Relaxed structures: MgS/Zn0.375Cd0.625S on GaAs(110)

Each layer is strained to the substrate's lattice, and an alloy is one quasirandom cell.

A superlattice of the two layers (Cd20Mg32S64Zn12), relaxed in r2SCAN:
128
Lattice="7.9917 0 0 0 11.302 0 0 0 32.044" pbc="T T T"
Mg 3.975 0.035 1.046
S 1.989 4.188 0.951
Mg 0.016 5.623 0.998
Mg 0.012 0.031 1.062
Mg 3.969 5.614 1.07
S 1.991 9.928 1.116
S 5.993 9.955 1.058
S 5.993 4.292 1.18
Mg 1.994 2.823 2.993
S 0.003 7.066 2.982
S 3.986 7.07 3.034
Mg 5.991 8.476 3.01
S 3.991 1.421 3.052
S 7.99 1.423 3.062
Mg 5.991 2.813 3.097
Mg 1.994 8.473 3.06
S 1.994 4.247 4.987
Mg 3.993 5.655 5.026
Mg 7.99 5.66 4.994
S 1.994 9.889 5.043
S 5.993 9.88 5.016
Mg 3.994 11.291 5.025
Mg 7.989 11.293 5.037
S 5.993 4.258 5.055
S 0 1.417 7.02
S 3.994 1.421 7
Mg 1.995 2.832 6.99
Mg 5.994 2.824 7.022
S 0 7.06 7.001
S 3.993 7.064 7.02
Mg 1.995 8.467 7.02
Mg 5.994 8.468 7.009
Mg 0.001 -0.001 9.009
S 1.996 4.236 8.994
S 5.996 4.246 8.998
Mg 0.002 5.649 8.999
Mg 3.994 5.644 9.008
S 1.997 9.893 8.996
S 5.995 9.891 8.996
Mg 3.995 11.298 8.98
S 0.002 1.405 11.007
S 3.996 1.41 10.962
Mg 1.998 2.822 10.993
Mg 5.996 2.815 10.969
S 0.003 7.071 10.991
S 3.996 7.067 10.995
Mg 2 8.473 10.976
Mg 5.994 8.474 10.987
S 6.003 4.266 12.92
Mg 4 11.286 12.944
S 1.994 4.255 12.978
Mg 0.004 5.66 12.989
Mg 3.997 5.653 12.99
S 2.001 9.877 12.966
S 5.997 9.866 12.995
Mg 0.002 11.286 13.001
S 3.999 1.514 14.837
Mg 6.017 2.862 14.902
Mg 1.984 8.438 14.939
S 0.005 1.427 14.982
Mg 1.984 2.867 14.99
S 0.013 7.005 15.041
S 3.993 7.048 15.008
Mg 6.019 8.442 14.993
S 5.995 4.398 16.789
S 1.884 9.944 16.838
Cd 3.988 0.045 16.898
Zn 0.028 0.058 16.887
Zn 3.976 5.628 16.89
S 6.124 9.974 16.896
S 2.002 4.298 16.997
Zn 0.024 5.614 16.954
S 0.124 1.449 18.772
Cd 6.04 2.9 18.812
S 4.004 6.943 18.804
Cd 1.956 8.409 18.836
S 3.884 1.583 18.9
Zn 1.963 2.907 18.913
Cd 6.053 8.42 18.902
S 0.011 6.806 18.975
Cd 0.042 0.105 20.923
Cd 3.961 0.087 20.932
S 6.096 4.277 20.912
Cd 3.926 5.573 20.935
S 1.999 9.821 20.913
S 6.001 9.901 20.949
S 1.864 4.089 20.97
Zn 0.032 5.547 20.967
S 3.879 1.572 22.969
Zn 1.962 2.889 23.022
Cd 6.036 2.877 22.994
S 0.015 6.803 22.962
Cd 1.956 8.41 22.989
Cd 6.047 8.415 23
S 0.12 1.443 23.079
S 3.993 6.938 23.072
Zn 0.038 0.071 24.969
Cd 3.969 0.061 24.992
S 1.997 4.242 24.974
S 5.988 4.42 24.975
Zn 0.035 5.576 24.973
Zn 3.956 5.59 24.968
S 1.875 9.953 24.977
S 6.123 10.018 24.976
S 0.119 1.462 26.843
Zn 1.963 2.901 26.934
S 3.993 6.941 26.859
Cd 6.051 8.41 26.95
S 3.88 1.583 27.009
Cd 6.035 2.892 26.966
S 0.015 6.794 26.986
Cd 1.952 8.406 26.964
Cd 0.035 0.112 28.981
Cd 3.959 0.101 29.047
S 1.87 4.088 28.996
Zn 0.032 5.552 28.989
Cd 3.926 5.58 28.991
S 1.995 9.837 29.024
S 5.995 9.913 28.987
S 6.092 4.276 29.063
S 0.007 6.866 30.941
Zn 1.966 2.869 31.039
Cd 6.027 8.455 31.047
S 0.108 1.451 31.127
S 3.87 1.503 31.143
Cd 6.005 2.868 31.143
S 3.998 6.961 31.108
Cd 1.969 8.446 31.113
